Relaxed structures from a DFT study of Sb substituting for Si at the coincidence interface of tetragonal WSi2(110) with Si-terminated 3C-SiC(111)

They can include metastable forms and reference structures, such as a clean host or a free molecule. Learned potentials proposed many of the starting structures, and made any amorphous part.

A periodic cell (C36SbSi83W24), relaxed in r2SCAN with the first 30 atoms held:
144
Lattice="9.0288 0 0 4.4595 7.8506 0 -0.4558 -0.2653 24.1476" pbc="T T T"
Si -0.055 -0.036 20.827
Si 7.448 2.585 20.827
Si 1.467 2.605 20.884
Si 4.468 2.589 20.877
Si 2.936 5.221 20.877
Si 5.922 5.197 20.877
Si 2.953 -0.04 21.004
Si 5.972 -0.029 20.993
Si 8.93 5.203 21.004
C 8.975 1.719 21.373
C 4.418 4.322 21.438
C 2.96 1.753 21.627
C 5.986 1.76 21.574
C 7.391 4.273 21.568
C 10.493 4.323 21.627
C 5.844 6.931 21.568
C 8.92 6.942 21.581
C 11.993 6.951 21.574
Si 8.912 1.683 23.246
Si 4.374 4.296 23.319
Si 4.36 1.635 23.593
W 6.633 2.965 23.634
Si 11.082 5.598 23.593
W 4.332 6.918 23.634
Si 2.108 0.339 23.692
Si 6.671 0.378 23.738
W 2.113 2.98 23.669
Si 8.842 4.28 23.692
Si 6.616 5.601 23.697
W 8.863 6.909 23.809
Si 5.957 2.607 1.719
Si 10.477 2.594 1.681
Si 3.676 3.89 1.684
Si 8.196 3.869 1.741
Si 3.687 6.507 1.719
Si 5.891 7.83 1.741
W 3.709 1.278 1.798
W 8.224 1.282 1.804
W 5.933 5.203 1.777
W 10.45 5.208 1.798
Si 8.184 6.513 1.803
Si 10.441 7.827 1.804
Si 2.587 0.631 4.019
Si 7.114 0.636 4.021
Si 4.825 1.928 4.019
Si 9.339 1.93 4.029
W 2.554 3.237 4.013
W 7.077 3.243 4.032
Si 4.817 4.554 3.993
Si 9.333 4.552 4.019
Si 7.053 5.855 4.003
Si 11.566 5.857 4.019
W 4.793 7.166 4.032
W 9.311 7.169 4.055
Si 3.633 3.864 6.197
W 5.954 5.215 6.235
Si 1.456 -0.027 6.297
Si 5.971 -0.03 6.309
W 3.704 1.285 6.295
W 8.22 1.279 6.284
Si 1.432 2.583 6.308
Si 5.969 2.58 6.29
Si 8.203 3.893 6.297
W 10.454 5.2 6.295
Si 3.67 6.53 6.29
Si 8.196 6.52 6.298
W 7.116 3.217 8.53
Sb 4.759 4.52 8.54
W 4.791 7.213 8.53
W 9.308 7.167 8.544
Si 2.575 0.638 8.609
Si 7.113 0.634 8.641
Si 4.836 1.827 8.616
Si 9.338 1.93 8.642
W 2.496 3.202 8.566
Si 9.334 4.538 8.609
Si 7.123 5.895 8.572
Si 11.485 5.916 8.616
W 5.974 5.226 10.701
Si 1.467 -0.032 10.841
W 3.715 1.276 10.838
W 8.214 1.275 10.816
Si 8.205 3.905 10.841
W 10.453 5.213 10.838
Si 5.977 2.62 10.864
Si 3.709 6.517 10.864
Si 8.187 6.515 10.865
Si 3.623 3.858 10.979
Si 5.979 -0.026 11.05
Si 1.422 2.578 11.114
Si 5.958 5.219 13.196
Si -0.072 0.031 13.283
Si 3.031 0.053 13.3
Si 4.408 2.521 13.29
Si 7.497 2.539 13.283
Si 2.846 5.205 13.29
Si 9.05 5.226 13.3
Si 5.984 -0.02 13.382
Si 1.45 2.595 13.466
C 4.426 4.327 13.854
C 7.488 4.332 13.874
C 5.943 6.987 13.874
C 5.962 1.729 13.968
C 11.954 6.947 13.968
C 8.945 6.958 13.996
C 2.949 1.729 14.09
C 8.975 1.72 14.059
C 10.466 4.327 14.089
Si 4.435 4.332 15.78
Si 7.471 4.338 15.804
Si 5.939 6.97 15.804
Si 2.961 1.721 15.93
Si 5.96 1.722 15.853
Si 8.973 1.719 15.916
Si 10.466 4.341 15.93
Si 11.947 6.948 15.853
Si 8.94 6.954 15.872
C 5.948 3.476 16.439
C 4.438 6.071 16.439
C 1.457 0.837 16.524
C 4.473 0.837 16.535
C 7.458 0.837 16.498
C 2.962 3.475 16.518
C 8.954 3.47 16.524
C 7.435 6.079 16.482
C 10.443 6.092 16.535
Si 5.947 3.467 18.334
Si 4.43 6.074 18.334
Si 1.457 0.84 18.392
Si 4.466 0.828 18.42
Si 7.458 0.836 18.371
Si 2.955 3.471 18.38
Si 8.957 3.468 18.392
Si 7.438 6.08 18.393
Si 10.432 6.089 18.42
C -0.056 -0.04 18.965
C 1.457 2.599 19.008
C 4.455 2.579 19.006
C 7.444 2.587 18.965
C 2.92 5.216 19.006
C 5.933 5.204 18.993
C 2.947 -0.029 19.078
C 5.978 -0.025 19.084
C 8.937 5.193 19.078

A slab (C36SbSi83W24, net moment 5.7 μB), relaxed in r2SCAN with the first 30 atoms held:
144
Lattice="9.0288 0 0 4.4595 7.8506 0 0 0 34.72" pbc="T T F"
Si 7.448 2.585 14.011
Si 13.433 7.814 14.011
Si 4.469 2.589 14.061
Si 10.497 2.604 14.068
Si 5.922 5.197 14.061
Si 11.966 5.221 14.061
Si 8.931 5.202 14.188
Si 7.412 7.81 14.188
Si 10.431 7.822 14.177
C 8.975 1.719 14.557
C 4.418 4.321 14.622
C 2.96 1.752 14.811
C 5.986 1.759 14.758
C 7.391 4.272 14.752
C 10.493 4.323 14.811
C 5.844 6.931 14.752
C 8.92 6.942 14.765
C 11.994 6.95 14.758
Si 8.912 1.682 16.43
Si 4.374 4.296 16.503
Si 4.36 1.635 16.777
W 6.633 2.964 16.818
Si 11.082 5.598 16.777
W 4.332 6.918 16.818
Si 2.108 0.339 16.876
Si 6.671 0.378 16.922
W 2.113 2.98 16.853
Si 8.843 4.28 16.876
Si 6.616 5.601 16.881
W 8.863 6.908 16.993
Sb 2.936 3.459 4.36
Si 1.534 2.643 6.486
Si 4.377 2.642 6.467
Si 7.472 2.613 6.479
Si 2.937 5.115 6.466
Si 5.938 5.206 6.548
Si 10.428 7.819 6.47
Si 13.469 7.821 6.479
Si 8.978 5.205 6.557
Si 7.438 7.849 6.557
C 5.936 1.737 7.034
C 9.008 1.738 7.044
C 11.95 6.918 7.034
C 7.459 4.34 7.141
C 5.936 6.956 7.141
C 8.944 6.956 7.147
C 2.964 1.714 7.221
C 4.455 4.343 7.199
C 10.462 4.345 7.221
Si 5.948 1.723 8.984
Si 8.99 1.727 8.991
Si 4.448 4.339 9.048
Si 7.456 4.337 9.045
Si 11.943 6.935 8.984
Si 5.932 6.956 9.045
Si 2.963 1.715 9.074
Si 10.462 4.343 9.074
Si 8.943 6.955 9.05
C 7.468 0.842 9.585
C 1.451 0.848 9.672
C 4.474 0.84 9.691
C 2.949 3.466 9.687
C 5.951 3.455 9.653
C 8.961 3.457 9.672
C 4.421 6.082 9.653
C 7.442 6.082 9.688
C 10.447 6.09 9.691
Si 7.463 0.839 11.513
Si 5.949 3.454 11.536
Si 4.42 6.08 11.536
Si 1.452 0.848 11.561
Si 4.466 0.83 11.591
Si 2.947 3.465 11.558
Si 8.962 3.458 11.561
Si 7.442 6.081 11.593
Si 10.435 6.087 11.591
C 7.451 2.579 12.136
C 13.43 7.819 12.136
C 4.45 2.576 12.185
C 10.483 2.596 12.183
C 5.931 5.202 12.173
C 8.941 5.187 12.248
C 11.945 5.211 12.185
C 7.405 7.827 12.248
C 10.442 7.827 12.24
Si 10.027 2.33 19.028
Si 3.222 3.625 19.023
W 3.254 1.013 19.134
W 7.769 1.016 19.143
Si 5.502 2.343 19.059
Si 7.74 3.604 19.079
W 5.479 4.939 19.119
W 9.996 4.943 19.134
Si 7.727 6.247 19.143
Si 12.262 6.241 19.059
Si 5.436 7.564 19.08
Si 9.985 7.561 19.142
Si 2.133 0.367 21.361
Si 6.659 0.37 21.362
Si 4.369 1.668 21.364
Si 8.89 1.669 21.369
W 2.111 2.978 21.37
W 6.623 2.977 21.379
Si 4.36 4.287 21.355
Si 8.88 4.287 21.361
Si 6.591 5.585 21.36
Si 11.116 5.588 21.364
W 4.338 6.902 21.379
W 8.855 6.903 21.398
W 3.255 1.008 23.632
W 7.774 1.019 23.645
Si 5.503 2.324 23.637
Si 10.02 2.326 23.634
Si 3.226 3.627 23.645
Si 7.751 3.631 23.643
W 5.484 4.941 23.623
W 9.992 4.946 23.632
Si 7.732 6.25 23.645
Si 12.246 6.25 23.637
Si 5.465 7.559 23.643
Si 9.979 7.557 23.652
W 2.135 2.991 25.836
Si 6.66 0.37 25.945
Si 4.367 1.664 25.937
W 6.62 2.982 25.871
Si 4.352 4.282 25.906
Si 6.61 5.596 25.908
Si 11.112 5.588 25.937
W 4.342 6.896 25.872
W 8.856 6.904 25.887
Si 2.113 0.394 25.961
Si 8.906 1.678 25.967
Si 8.894 4.256 25.961
W 5.463 4.929 28.017
W 3.243 0.998 28.086
W 7.781 1.023 28.079
W 9.978 4.94 28.086
Si 5.515 2.365 28.192
Si 3.185 3.603 28.189
Si 7.679 3.646 28.225
Si 7.711 6.237 28.189
Si 12.289 6.239 28.192
Si 5.443 7.489 28.226
Si 9.958 7.545 28.183

A slab (C36SbSi83W24, net moment 8.7 μB), relaxed in r2SCAN with the first 30 atoms held:
144
Lattice="9.0288 0 0 4.4595 7.8506 0 0 0 34.72" pbc="T T F"
Si 7.448 2.585 14.011
Si 13.433 7.814 14.011
Si 4.469 2.589 14.061
Si 10.497 2.604 14.068
Si 5.922 5.197 14.061
Si 11.966 5.221 14.061
Si 8.931 5.202 14.188
Si 7.412 7.81 14.188
Si 10.431 7.822 14.177
C 8.975 1.719 14.557
C 4.418 4.321 14.622
C 2.96 1.752 14.811
C 5.986 1.759 14.758
C 7.391 4.272 14.752
C 10.493 4.323 14.811
C 5.844 6.931 14.752
C 8.92 6.942 14.765
C 11.994 6.95 14.758
Si 8.912 1.682 16.43
Si 4.374 4.296 16.503
Si 4.36 1.635 16.777
W 6.633 2.964 16.818
Si 11.082 5.598 16.777
W 4.332 6.918 16.818
Si 2.108 0.339 16.876
Si 6.671 0.378 16.922
W 2.113 2.98 16.853
Si 8.843 4.28 16.876
Si 6.616 5.601 16.881
W 8.863 6.908 16.993
Si 4.46 2.591 6.5
Si 7.469 2.596 6.519
Si 10.481 2.596 6.518
Si 5.952 5.215 6.507
Si 8.957 5.214 6.513
Si 11.962 5.213 6.5
Si 7.436 7.828 6.513
Si 10.44 7.827 6.509
Si 13.454 7.827 6.519
C 2.961 1.72 7.138
C 5.964 1.719 7.133
C 8.978 1.721 7.139
C 4.445 4.337 7.112
C 7.456 4.34 7.141
C 10.465 4.34 7.138
C 5.934 6.954 7.141
C 8.941 6.954 7.145
C 11.947 6.952 7.133
Si 2.961 1.718 9.036
Si 5.96 1.715 9.031
Si 8.976 1.719 9.037
Si 4.443 4.336 9.01
Si 7.454 4.34 9.039
Si 10.463 4.341 9.036
Si 11.942 6.949 9.031
Si 5.934 6.952 9.04
Si 8.938 6.952 9.043
C 5.944 3.463 9.648
C 4.426 6.072 9.648
C 1.459 0.846 9.667
C 4.462 0.838 9.685
C 7.467 0.841 9.655
C 2.947 3.465 9.654
C 8.963 3.465 9.667
C 7.441 6.081 9.689
C 10.44 6.081 9.685
Si 7.463 0.839 11.543
Si 2.946 3.465 11.542
Si 5.946 3.46 11.534
Si 4.424 6.075 11.534
Si 1.458 0.847 11.559
Si 4.459 0.829 11.589
Si 8.963 3.464 11.559
Si 7.442 6.082 11.593
Si 10.43 6.082 11.589
C 7.45 2.586 12.139
C 13.436 7.815 12.139
C 4.447 2.577 12.179
C 10.484 2.597 12.177
C 5.932 5.203 12.176
C 11.944 5.209 12.179
C 10.436 7.824 12.243
C 8.94 5.188 12.251
C 7.405 7.826 12.251
Si 10.026 2.33 19.028
Si 3.222 3.625 19.024
W 3.254 1.014 19.134
W 7.768 1.016 19.142
Si 5.502 2.343 19.059
Si 7.74 3.605 19.079
W 5.479 4.939 19.116
W 9.996 4.943 19.134
Si 7.727 6.247 19.144
Si 12.262 6.241 19.059
Si 5.436 7.564 19.08
Si 9.984 7.561 19.142
Si 2.133 0.367 21.361
Si 6.659 0.37 21.362
Si 4.369 1.668 21.364
Si 8.89 1.669 21.367
W 2.111 2.979 21.368
W 6.623 2.979 21.378
Si 4.361 4.288 21.354
Si 8.88 4.288 21.361
Si 6.59 5.586 21.359
Si 11.116 5.589 21.364
W 4.34 6.901 21.378
W 8.854 6.903 21.398
W 3.255 1.008 23.629
W 7.775 1.02 23.641
Si 5.505 2.323 23.638
Si 10.023 2.328 23.627
Si 3.226 3.627 23.645
Si 7.749 3.633 23.642
W 5.483 4.941 23.629
W 9.992 4.946 23.63
Si 7.731 6.25 23.647
Si 12.246 6.254 23.638
Si 5.465 7.558 23.642
Si 9.978 7.557 23.655
W 2.138 2.995 25.833
Si 6.66 0.371 25.936
Si 4.369 1.659 25.937
Si 8.903 1.677 25.946
W 6.622 2.982 25.876
Si 4.362 4.289 25.901
Si 6.601 5.592 25.923
Si 11.108 5.594 25.937
W 4.342 6.899 25.876
W 8.854 6.903 25.884
Si 2.123 0.394 25.963
Si 8.899 4.265 25.963
W 5.451 4.923 28.048
W 3.256 0.991 28.101
W 7.796 1.032 28.084
Si 3.176 3.599 28.137
W 9.977 4.956 28.101
Si 5.53 2.338 28.193
Si 7.667 3.631 28.216
Si 7.732 6.25 28.196
Si 12.271 6.268 28.193
Si 5.422 7.487 28.216
Si 9.967 7.551 28.177
Sb 10.118 2.384 29.558
